Relaxed structures: Ni3Al with Bi on 2 of 5 Al sites

The cell and atoms relaxed within their starting symmetry. The learned potential PET-MAD chose the sites of any additives.

The crystal (Al3Bi2Ni15), relaxed in r2SCAN:
{"group": "C2/m", "cell": {"a": 15.396, "b": 5.149, "c": 6.287, "beta": 105.58}, "sites": [["Al", "2d", 0, 0.5, 0.5], ["Al", "4i", 0.0991, 0, 0.9041], ["Bi", "4i", 0.1981, 0.5, 0.3054], ["Ni", "2c", 0, 0, 0.5], ["Ni", "4e", 0.25, 0.25, 0], ["Ni", "4i", 0.0961, 0.5, 0.8924], ["Ni", "4i", 0.1951, 0, 0.2854], ["Ni", "8j", 0.0441, 0.2425, 0.198], ["Ni", "8j", 0.1419, 0.2479, 0.6094]]}
